Relaxed point defects in Al2Mo3O12 (Pbcn)

Each is one defect in a periodic cell, named by the atoms that it adds and removes. Nearby atoms may have rearranged, and its site needn't be the most stable one. Unless it was free, the lattice is the bulk crystal's, which may come from another functional.

Sb in place of one Mo atom (Al8Mo11O48Sb, charge -1), loosely relaxed in r2SCAN:
68
Lattice="0 9.0476 0 0 0 9.1303 12.541 0 0" pbc="T T T"
O 9.481 1.639 0.058
O 9.331 6.155 0.081
Al 1.511 2.238 0.346
Al 4.764 6.803 0.325
O 12.267 1.607 0.686
O 6.534 6.154 0.696
O 8.024 3.706 0.852
O 10.759 8.224 0.864
Mo 10.71 0.922 1.101
O 7.078 1.219 1.084
Mo 8.089 5.447 1.101
O 11.755 5.767 1.102
O 1.176 3.697 1.517
O 5.083 8.234 1.515
O 2.244 1.194 1.641
O 4.11 5.779 1.765
Mo 6.284 0.212 2.285
Mo 12.516 4.722 2.297
O 10.342 1.237 2.79
O 8.412 5.752 2.806
O 11.256 3.731 3.026
O 7.493 8.229 3.052
Sb 1.84 0.909 3.44
O 5.483 1.195 3.49
Mo 4.454 5.441 3.465
O 0.765 5.677 3.531
O 1.779 8.106 3.628
O 4.585 3.701 3.666
O 0.218 1.698 3.868
O 5.998 6.182 3.881
Al 11.088 2.25 4.231
Al 7.763 6.782 4.252
O 3.21 6.067 4.528
O 3.046 1.681 4.617
O 9.331 2.868 4.633
O 9.476 7.391 4.648
Al 4.724 2.242 4.861
Al 1.5 6.808 4.853
O 6.536 2.86 5.232
O 12.268 7.433 5.263
O 10.75 0.81 5.42
O 8.003 5.319 5.401
Mo 8.084 3.573 5.645
O 11.694 3.336 5.665
O 7.075 7.825 5.651
Mo 10.711 8.122 5.674
O 5.093 0.822 6.1
O 1.183 5.353 6.089
O 4.182 3.342 6.312
O 2.149 7.794 6.336
Mo 12.534 4.309 6.859
Mo 6.285 8.833 6.856
O 8.409 3.28 7.357
O 10.388 7.812 7.382
O 7.496 0.807 7.626
O 11.342 5.348 7.647
Mo 4.47 3.628 8.019
Mo 1.819 8.151 8.027
O 0.775 3.3 8.066
O 5.494 7.837 8.066
O 1.744 0.848 8.204
O 4.541 5.371 8.275
O 6.012 2.893 8.458
O 0.263 7.45 8.459
Al 7.77 2.26 8.81
Al 11.06 6.792 8.828
O 3.196 2.943 9.003
O 3.074 7.454 9.048

Sb in place of one Mo atom (Al8Mo11O48Sb, charge +1), loosely relaxed in r2SCAN:
68
Lattice="0 9.0476 0 0 0 9.1303 12.541 0 0" pbc="T T T"
O 9.534 1.753 0.088
Al 1.51 2.197 0.211
O 9.575 6.021 0.212
Al 4.846 6.807 0.293
O 6.689 6.32 0.556
O 12.335 1.581 0.699
O 10.716 8.254 0.78
O 7.91 3.737 0.907
O 12.527 4.56 0.873
Mo 10.734 0.95 1.08
O 7.177 1.153 1.115
Mo 8.131 5.472 1.095
O 1.282 3.766 1.303
O 5.02 8.311 1.482
O 2.172 1.31 1.832
O 4.339 5.792 1.791
Mo 6.204 0.287 2.295
O 10.477 1.234 2.798
Sb 0.052 4.274 2.798
O 8.332 5.854 2.789
O 10.833 3.849 3.201
O 7.246 8.272 3.226
O 5.411 1.449 3.361
O 0.945 5.771 3.373
Mo 1.746 1.101 3.503
Mo 4.425 5.538 3.53
O 0.388 2.398 3.694
O 4.229 3.813 3.838
O 1.327 8.486 3.835
O 6.011 6.047 4.074
Al 10.839 2.34 4.286
Al 7.741 6.797 4.296
O 3.2 6.481 4.399
O 3.063 1.544 4.535
O 9.441 7.604 4.497
O 9.121 2.565 4.802
Al 1.42 6.75 4.847
Al 4.762 2.332 4.877
O 12.143 7.162 5.216
O 11.164 0.792 5.255
O 6.409 3.165 5.267
O 8.291 5.332 5.354
Mo 10.736 8.142 5.53
O 11.54 3.374 5.7
Mo 8.036 3.627 5.711
O 7.158 7.711 5.808
O 5.259 0.835 5.921
O 1.183 5.2 5.978
O 4.059 3.189 6.398
O 1.959 7.703 6.374
Mo 12.508 4.278 6.859
Mo 6.332 8.845 6.859
O 10.308 7.895 7.239
O 8.3 3.378 7.435
O 7.547 0.81 7.641
O 11.423 5.405 7.676
O 0.811 3.141 7.899
O 5.388 7.933 8.03
Mo 4.463 3.549 8.073
Mo 1.786 8 8.1
O 1.825 0.695 8.336
O 4.633 5.291 8.307
O 5.965 2.75 8.487
Al 10.959 6.934 8.62
O 0.211 7.382 8.616
Al 7.757 2.262 8.858
O 3.054 7.255 9.048
O 3.21 2.858 9.094

Sb in place of one Mo atom (Al8Mo11O48Sb, charge +3, atomic moments summing to 1.7 μB), loosely relaxed in r2SCAN:
68
Lattice="0 9.0476 0 0 0 9.1303 12.541 0 0" pbc="T T T"
Al 1.298 2.424 0.005
O 9.269 1.421 0.119
O 9.226 6.409 0.093
Al 4.789 6.728 0.431
O 12.094 1.942 0.478
O 11.061 8.304 0.707
O 8.279 3.775 0.804
O 6.428 5.917 0.878
Mo 10.719 0.956 0.99
O 11.618 5.674 1.018
Mo 8.113 5.494 1.135
O 1.267 3.796 1.235
O 5.326 8.301 1.351
O 6.927 1.54 1.502
O 1.887 1.253 1.879
O 3.952 6.107 1.964
Mo 0.051 4.728 2.12
Mo 6.193 0.283 2.446
O 10.511 1.25 2.724
O 1.168 1.284 2.865
O 8.379 5.817 2.853
O 11.552 3.604 3.001
O 0.899 5.813 3.211
O 7.455 8.388 3.188
O 4.694 3.815 3.528
Mo 4.445 5.584 3.553
O 4.934 0.878 3.74
O 2.414 8.091 3.661
O 5.917 6.452 4
Al 10.772 2.382 4.16
Al 7.788 6.796 4.319
O 9.134 2.983 4.497
O 3.199 5.931 4.732
Al 1.487 6.775 4.652
O 9.539 7.334 4.672
Sb 3.317 0.126 4.874
Al 4.657 2.646 4.852
O 12.399 7.661 4.886
O 2.995 1.943 5.035
O 10.771 0.897 5.246
O 6.441 2.566 5.197
O 7.738 5.243 5.442
O 11.617 3.334 5.494
Mo 10.833 8.195 5.499
Mo 7.898 3.501 5.639
O 7.291 7.917 5.784
O 0.939 5.528 5.893
O 2.212 8.043 6.194
O 4.702 0.14 6.272
O 4.397 3.577 6.403
Mo 12.394 4.385 6.663
Mo 6.267 8.575 7.022
O 10.708 7.863 7.228
O 8.272 3.088 7.301
O 11.191 5.29 7.573
O 0.837 3.374 7.709
O 7.041 0.775 7.965
O 5.724 7.286 8.033
Mo 1.836 8.108 8.037
Mo 4.396 3.596 8.172
O 1.427 0.71 8.394
O 0.475 7.102 8.394
O 4.157 5.256 8.649
O 5.972 3.056 8.705
Al 11.012 6.774 8.747
O 3.125 2.582 8.879
Al 7.674 2.304 8.962
O 3.233 7.655 8.968

Sb in place of one Mo atom (Al8Mo11O48Sb, atomic moments summing to 0.9 μB), loosely relaxed in r2SCAN:
68
Lattice="0 9.0476 0 0 0 9.1303 12.541 0 0" pbc="T T T"
O 9.484 1.636 0.066
O 9.337 6.153 0.084
Al 1.507 2.248 0.328
Al 4.769 6.801 0.313
O 12.286 1.599 0.718
O 6.532 6.155 0.685
O 8.028 3.709 0.857
O 10.774 8.222 0.861
Mo 10.714 0.918 1.101
O 7.065 1.229 1.1
Mo 8.086 5.451 1.101
O 11.772 5.744 1.077
O 1.202 3.676 1.548
O 5.071 8.23 1.504
O 2.292 1.2 1.634
O 4.11 5.772 1.758
Mo 6.253 0.222 2.286
Mo 12.536 4.727 2.288
O 10.362 1.229 2.799
O 8.403 5.771 2.805
O 11.301 3.712 3.033
O 7.451 8.246 3.074
Sb 1.882 0.949 3.414
O 5.406 1.199 3.477
Mo 4.438 5.443 3.456
O 0.773 5.699 3.52
O 4.504 3.698 3.68
O 1.731 8.133 3.652
O 0.21 1.651 3.9
O 5.987 6.152 3.877
Al 11.048 2.259 4.237
Al 7.749 6.788 4.253
O 3.192 6.141 4.493
O 9.334 2.889 4.638
O 9.464 7.409 4.647
O 3.018 1.695 4.68
Al 4.755 2.258 4.877
Al 1.48 6.78 4.894
O 6.539 2.866 5.202
O 12.264 7.422 5.239
O 10.781 0.811 5.411
O 7.997 5.331 5.408
O 11.72 3.321 5.648
Mo 8.077 3.588 5.648
O 7.059 7.824 5.654
Mo 10.707 8.117 5.668
O 5.076 0.828 6.089
O 1.195 5.336 6.099
O 4.19 3.351 6.305
O 2.136 7.808 6.324
Mo 12.525 4.305 6.861
Mo 6.273 8.837 6.855
O 8.394 3.279 7.355
O 10.387 7.813 7.372
O 7.478 0.809 7.634
O 11.326 5.349 7.621
Mo 4.467 3.632 8.019
Mo 1.813 8.143 8.026
O 0.744 3.3 8.082
O 5.474 7.842 8.054
O 1.736 0.838 8.227
O 4.534 5.372 8.272
O 0.257 7.437 8.443
O 6.003 2.9 8.468
Al 7.763 2.263 8.82
Al 11.048 6.788 8.82
O 3.179 2.944 8.988
O 3.06 7.438 9.047

Sb in place of one Mo atom (Al8Mo11O48Sb, charge +2, atomic moments summing to 0.9 μB), loosely relaxed in r2SCAN:
68
Lattice="0 9.0476 0 0 0 9.1303 12.541 0 0" pbc="T T T"
O 9.471 1.51 0.052
O 3.104 7.532 0.09
Al 1.702 2.281 0.291
O 9.505 6.28 0.302
Al 4.848 6.784 0.294
O 6.616 6.096 0.498
O 8.212 3.734 0.848
O 11.144 8.351 0.768
O 12.192 2.194 0.901
Mo 10.751 0.985 1.083
Mo 8.134 5.468 1.109
O 7.095 1.344 1.164
O 11.875 5.492 1.153
O 5.202 8.235 1.448
O 1.683 3.684 1.553
O 4.29 5.747 1.747
O 2.149 1.083 1.775
Sb 12.519 3.737 2.246
O 0.083 5.928 2.247
Mo 6.3 0.261 2.303
O 10.37 1.215 2.754
O 8.18 5.745 2.839
O 7.482 8.272 3.096
O 10.993 3.809 3.259
Mo 1.803 1.01 3.478
O 5.417 1.207 3.495
Mo 4.375 5.471 3.467
O 0.284 2.086 3.626
O 4.545 3.748 3.736
O 1.548 8.394 3.935
O 5.811 6.292 4.053
O 2.866 6.111 4.204
Al 7.656 6.802 4.298
Al 10.948 2.278 4.357
O 3.042 1.7 4.464
O 9.451 7.361 4.621
O 9.256 2.747 4.736
Al 4.803 2.276 4.892
Al 1.524 6.882 5.089
O 12.247 7.139 5.051
O 11.023 0.666 5.236
O 6.526 2.851 5.324
O 7.973 5.324 5.429
Mo 10.776 7.992 5.545
Mo 8.06 3.585 5.721
O 7.114 7.906 5.684
O 11.719 3.155 5.822
O 1.122 5.273 5.952
O 4.996 0.816 6.081
O 4.149 3.336 6.31
O 2.191 7.788 6.484
Mo 0.033 4.248 6.895
Mo 6.221 8.858 6.857
O 10.552 7.748 7.285
O 8.476 3.279 7.403
O 7.353 0.853 7.713
O 11.389 5.227 7.767
Mo 4.492 3.622 8.014
O 5.407 7.776 7.969
O 1.002 3.35 8.054
Mo 1.819 8.083 8.197
O 4.329 5.348 8.318
O 1.438 0.75 8.436
O 6.106 3.109 8.431
O 0.382 7.146 8.548
Al 7.756 2.301 8.843
Al 11.105 6.802 8.768
O 3.406 2.625 8.996

V in place of one Al atom (Al7Mo12O48V, charge +2), loosely relaxed in r2SCAN:
68
Lattice="0 9.0476 0 0 0 9.1303 12.541 0 0" pbc="T T T"
O 9.502 1.596 0.067
O 9.336 6.149 0.087
V 1.55 2.26 0.323
Al 4.816 6.807 0.334
O 12.318 1.639 0.678
O 6.535 6.132 0.668
O 8.043 3.691 0.852
O 10.827 8.223 0.864
Mo 10.727 0.907 1.097
O 7.058 1.235 1.068
Mo 8.087 5.432 1.104
O 11.752 5.721 1.062
O 1.23 3.68 1.506
O 5.057 8.25 1.503
O 2.174 1.253 1.742
O 4.131 5.746 1.74
Mo 6.271 0.227 2.273
Mo 12.521 4.748 2.282
O 10.409 1.23 2.788
O 8.401 5.755 2.805
O 11.344 3.699 3.033
O 7.464 8.239 3.044
Mo 1.821 0.95 3.51
O 5.454 1.223 3.469
Mo 4.444 5.445 3.453
O 0.771 5.752 3.464
O 4.493 3.703 3.71
O 1.743 8.275 3.766
O 0.273 1.662 3.872
O 5.987 6.151 3.881
Al 7.752 6.796 4.248
Al 11.001 2.253 4.26
O 3.038 1.662 4.525
O 3.172 6.153 4.457
O 9.334 2.911 4.632
O 9.481 7.425 4.634
Al 4.821 2.264 4.865
Al 1.49 6.773 4.883
O 6.535 2.918 5.253
O 12.286 7.397 5.25
O 10.818 0.813 5.41
O 8.023 5.357 5.431
O 11.749 3.306 5.641
O 7.052 7.85 5.637
Mo 8.092 3.619 5.666
Mo 10.726 8.116 5.652
O 5.051 0.844 6.084
O 1.184 5.317 6.072
O 4.134 3.328 6.319
O 2.159 7.763 6.361
Mo 12.525 4.303 6.837
Mo 6.255 8.84 6.842
O 8.422 3.285 7.367
O 10.412 7.805 7.362
O 7.45 0.822 7.625
O 11.336 5.314 7.617
Mo 4.482 3.642 7.995
O 5.445 7.833 8.038
Mo 1.821 8.072 8.046
O 0.817 3.278 8.071
O 4.49 5.361 8.249
O 1.756 0.827 8.306
O 6.009 2.948 8.424
O 0.273 7.384 8.452
Al 7.784 2.255 8.808
Al 11.001 6.781 8.8
O 3.191 2.875 9.066
O 3.043 7.391 9.077

V in place of one Al atom (Al7Mo12O48V, atomic moments summing to 1.8 μB), loosely relaxed in r2SCAN:
68
Lattice="0 9.0476 0 0 0 9.1303 12.541 0 0" pbc="T T T"
O 9.471 1.613 0.073
O 9.316 6.154 0.056
V 1.515 2.262 0.322
Al 4.788 6.794 0.316
O 12.236 1.59 0.717
O 6.538 6.157 0.691
O 8.036 3.704 0.854
O 10.778 8.195 0.866
Mo 10.689 0.889 1.118
O 7.057 1.224 1.074
Mo 8.09 5.446 1.098
O 11.714 5.715 1.057
O 5.063 8.236 1.513
O 1.218 3.755 1.565
O 4.137 5.75 1.749
O 2.213 1.218 1.814
Mo 6.266 0.221 2.279
Mo 12.505 4.758 2.294
O 10.372 1.216 2.824
O 8.424 5.769 2.8
O 11.323 3.705 3.06
O 7.469 8.239 3.051
Mo 1.821 0.922 3.508
O 5.464 1.214 3.484
Mo 4.454 5.434 3.452
O 0.738 5.783 3.487
O 4.525 3.692 3.685
O 1.76 8.232 3.739
O 0.26 1.631 3.892
O 6.003 6.149 3.878
Al 11.03 2.257 4.242
Al 7.764 6.791 4.246
O 3.055 1.637 4.537
O 3.188 6.126 4.46
O 9.322 2.898 4.623
O 9.479 7.421 4.64
Al 4.782 2.265 4.878
Al 1.488 6.777 4.879
O 6.54 2.897 5.244
O 12.278 7.445 5.268
O 10.776 0.831 5.432
O 8.024 5.347 5.417
O 11.724 3.306 5.633
O 7.061 7.831 5.643
Mo 8.092 3.604 5.659
Mo 10.713 8.137 5.668
O 5.074 0.827 6.08
O 1.178 5.336 6.053
O 4.143 3.323 6.296
O 2.168 7.764 6.328
Mo 12.502 4.324 6.825
Mo 6.275 8.84 6.846
O 8.445 3.284 7.356
O 10.388 7.825 7.372
O 7.486 0.815 7.61
O 11.301 5.351 7.591
O 0.784 3.336 8.024
Mo 4.51 3.641 7.993
Mo 1.827 8.071 8.026
O 5.476 7.855 8.059
O 1.783 0.772 8.243
O 4.56 5.385 8.241
O 6.056 2.921 8.41
O 0.265 7.38 8.444
Al 7.782 2.262 8.806
Al 11.03 6.781 8.804
O 3.3 2.938 9.037
O 3.059 7.392 9.075

V in place of one Al atom (Al7Mo12O48V, charge -2, atomic moments summing to 3.6 μB), loosely relaxed in r2SCAN:
68
Lattice="0 9.0476 0 0 0 9.1303 12.541 0 0" pbc="T T T"
O 9.474 1.638 0.093
O 9.307 6.171 0.062
V 1.516 2.278 0.318
Al 4.797 6.797 0.325
O 12.242 1.587 0.736
O 6.541 6.166 0.713
O 8.002 3.692 0.859
O 10.774 8.196 0.861
O 7.028 1.204 1.036
Mo 10.691 0.892 1.133
Mo 8.094 5.438 1.111
O 11.685 5.72 1.062
O 5.025 8.225 1.537
O 1.2 3.789 1.576
O 4.136 5.73 1.73
O 2.221 1.236 1.858
Mo 6.266 0.205 2.278
Mo 12.486 4.762 2.303
O 8.44 5.74 2.825
O 10.373 1.189 2.851
O 11.298 3.677 3.039
O 7.488 8.206 3.032
Mo 4.449 5.402 3.442
Mo 1.83 0.914 3.528
O 5.506 1.19 3.525
O 0.702 5.787 3.516
O 4.539 3.647 3.639
O 1.758 8.204 3.7
O 0.253 1.616 3.914
O 6.007 6.11 3.893
Al 11.033 2.255 4.245
Al 7.749 6.781 4.242
O 3.182 6.117 4.445
O 3.075 1.613 4.567
O 9.323 2.888 4.621
O 9.471 7.429 4.645
Al 4.795 2.263 4.878
Al 1.495 6.784 4.873
O 6.546 2.921 5.223
O 12.274 7.467 5.271
O 10.761 0.844 5.457
O 8.021 5.373 5.451
O 11.712 3.323 5.612
O 7.028 7.829 5.619
Mo 8.103 3.619 5.663
Mo 10.705 8.146 5.677
O 5.081 0.863 6.12
O 1.198 5.365 6.068
O 4.15 3.364 6.256
O 2.174 7.794 6.29
Mo 12.496 4.347 6.811
Mo 6.294 8.851 6.854
O 8.461 3.289 7.366
O 10.376 7.835 7.381
O 7.549 0.814 7.585
O 11.269 5.367 7.581
O 0.745 3.353 8.002
Mo 4.523 3.657 7.963
Mo 1.827 8.057 8.009
O 5.527 7.871 8.101
O 4.611 5.402 8.225
O 1.784 0.737 8.25
O 6.061 2.899 8.384
O 0.252 7.37 8.44
Al 7.778 2.256 8.798
Al 11.028 6.779 8.804
O 3.292 2.965 8.988
O 3.074 7.364 9.047

V in place of one Al atom (Al7Mo12O48V, charge -4, atomic moments summing to 3.6 μB), loosely relaxed in r2SCAN:
68
Lattice="0 9.0476 0 0 0 9.1303 12.541 0 0" pbc="T T T"
O 9.486 1.67 0.111
O 9.292 6.177 0.071
V 1.518 2.277 0.309
Al 4.808 6.802 0.331
O 6.536 6.154 0.736
O 12.248 1.57 0.763
O 7.977 3.672 0.881
O 10.77 8.186 0.859
O 7.049 1.168 1.001
Mo 10.689 0.884 1.148
Mo 8.094 5.422 1.127
O 11.665 5.734 1.077
O 4.997 8.23 1.531
O 1.206 3.796 1.565
O 4.116 5.74 1.722
O 2.226 1.27 1.888
Mo 6.268 0.199 2.27
Mo 12.484 4.757 2.307
O 8.443 5.716 2.848
O 10.374 1.162 2.876
O 11.288 3.648 3.023
O 7.49 8.171 3.015
Mo 4.435 5.39 3.441
O 0.733 5.755 3.532
Mo 1.839 0.901 3.551
O 5.516 1.163 3.552
O 4.533 3.622 3.601
O 1.753 8.176 3.652
O 0.249 1.592 3.943
O 6.009 6.075 3.899
Al 7.73 6.775 4.248
Al 11.037 2.251 4.255
O 3.19 6.135 4.463
O 3.09 1.614 4.586
O 9.318 2.854 4.619
O 9.446 7.425 4.659
Al 4.811 2.269 4.87
Al 1.493 6.793 4.869
O 6.54 2.952 5.19
O 12.264 7.479 5.225
O 10.77 0.848 5.483
O 8.011 5.398 5.481
O 11.707 3.326 5.597
O 6.99 7.847 5.583
Mo 8.113 3.629 5.665
Mo 10.693 8.144 5.683
O 1.222 5.448 6.137
O 5.084 0.911 6.15
O 4.163 3.404 6.223
O 2.163 7.877 6.237
Mo 12.493 4.368 6.802
Mo 6.3 8.865 6.858
O 8.469 3.311 7.388
O 10.359 7.843 7.396
O 7.588 0.833 7.561
O 11.242 5.391 7.57
Mo 4.538 3.667 7.94
O 0.731 3.322 7.977
Mo 1.822 8.035 7.98
O 5.555 7.884 8.132
O 4.657 5.409 8.223
O 1.786 0.704 8.277
O 6.059 2.883 8.387
O 0.242 7.368 8.441
Al 7.787 2.25 8.789
Al 11.017 6.771 8.804
O 3.292 2.974 8.942
O 3.086 7.323 8.988

V in place of one Al atom (Al7Mo12O48V, charge -1, atomic moments summing to 2.7 μB), loosely relaxed in r2SCAN:
68
Lattice="0 9.0476 0 0 0 9.1303 12.541 0 0" pbc="T T T"
O 9.296 6.165 0.043
O 9.468 1.632 0.075
V 1.511 2.274 0.316
Al 4.779 6.792 0.312
O 12.234 1.582 0.719
O 6.539 6.168 0.708
O 8.025 3.711 0.856
O 10.76 8.193 0.86
Mo 10.687 0.891 1.122
O 7.059 1.215 1.074
Mo 8.092 5.454 1.099
O 11.678 5.719 1.06
O 5.066 8.229 1.526
O 1.186 3.776 1.584
O 4.142 5.741 1.745
O 2.209 1.215 1.852
Mo 6.271 0.215 2.283
Mo 12.486 4.768 2.304
O 10.367 1.207 2.835
O 8.437 5.772 2.801
O 11.297 3.699 3.061
O 7.479 8.235 3.055
Mo 4.463 5.424 3.447
Mo 1.825 0.911 3.524
O 5.479 1.208 3.493
O 0.723 5.801 3.498
O 4.548 3.681 3.669
O 1.781 8.204 3.722
O 0.249 1.61 3.906
O 6.012 6.148 3.874
Al 11.04 2.257 4.237
Al 7.773 6.787 4.247
O 3.201 6.103 4.457
O 3.071 1.629 4.555
O 9.308 2.888 4.612
O 9.481 7.413 4.645
Al 4.773 2.263 4.882
Al 1.492 6.78 4.879
O 6.543 2.89 5.245
O 12.281 7.475 5.281
O 10.745 0.835 5.439
O 8.022 5.344 5.415
O 11.696 3.303 5.628
O 7.064 7.822 5.646
Mo 8.095 3.599 5.657
Mo 10.709 8.144 5.678
O 1.19 5.348 6.047
O 5.09 0.827 6.088
O 4.155 3.333 6.28
O 2.192 7.769 6.305
Mo 12.491 4.341 6.809
Mo 6.29 8.84 6.851
O 8.452 3.284 7.353
O 10.372 7.843 7.379
O 7.511 0.811 7.603
O 11.273 5.375 7.575
O 0.75 3.364 8.005
Mo 4.523 3.644 7.983
Mo 1.829 8.059 8.015
O 5.498 7.867 8.076
O 1.784 0.739 8.236
O 4.597 5.392 8.236
O 6.067 2.898 8.411
O 0.254 7.38 8.441
Al 7.787 2.263 8.807
Al 11.037 6.78 8.802
O 3.295 2.957 9.006
O 3.072 7.379 9.072

V in place of one Al atom (Al7Mo12O48V, charge +1, atomic moments summing to 0.9 μB), relaxed in r2SCAN:
68
Lattice="0 9.0476 0 0 0 9.1303 12.541 0 0" pbc="T T T"
O 9.492 1.601 0.064
O 9.323 6.171 0.069
V 1.536 2.269 0.322
Al 4.797 6.806 0.322
O 12.304 1.63 0.681
O 6.533 6.14 0.66
O 8.049 3.704 0.836
O 10.809 8.222 0.862
Mo 10.721 0.907 1.095
O 7.057 1.246 1.07
Mo 8.088 5.446 1.089
O 11.726 5.725 1.055
O 5.073 8.245 1.5
O 1.225 3.724 1.552
O 4.14 5.746 1.736
O 2.197 1.198 1.775
Mo 6.275 0.229 2.272
Mo 12.513 4.759 2.283
O 10.391 1.225 2.786
O 8.403 5.765 2.793
O 11.326 3.704 3.031
O 7.477 8.247 3.039
Mo 4.45 5.446 3.448
Mo 1.82 0.942 3.501
O 5.463 1.216 3.476
O 0.745 5.781 3.47
O 4.519 3.706 3.704
O 1.746 8.258 3.756
O 0.257 1.648 3.864
O 5.993 6.165 3.875
Al 11.019 2.264 4.242
Al 7.759 6.797 4.241
O 3.18 6.143 4.448
O 3.047 1.664 4.519
O 9.319 2.902 4.61
O 9.481 7.417 4.636
Al 4.796 2.262 4.866
Al 1.488 6.784 4.878
O 6.532 2.904 5.25
O 12.279 7.426 5.266
O 10.786 0.823 5.403
O 8.015 5.349 5.416
O 11.721 3.312 5.629
O 7.059 7.849 5.633
Mo 8.09 3.608 5.652
Mo 10.717 8.13 5.66
O 5.057 0.837 6.082
O 1.186 5.326 6.05
O 4.134 3.319 6.321
O 2.171 7.759 6.345
Mo 12.514 4.318 6.818
Mo 6.261 8.84 6.839
O 8.431 3.278 7.352
O 10.396 7.831 7.369
O 7.457 0.822 7.623
O 11.319 5.345 7.591
O 0.791 3.317 8.028
Mo 4.478 3.638 8.002
O 5.459 7.835 8.036
Mo 1.823 8.079 8.034
O 1.754 0.801 8.246
O 4.512 5.364 8.239
O 6.017 2.945 8.42
O 0.264 7.398 8.446
Al 7.785 2.262 8.801
Al 11.021 6.78 8.792
O 3.216 2.905 9.081
O 3.055 7.391 9.069
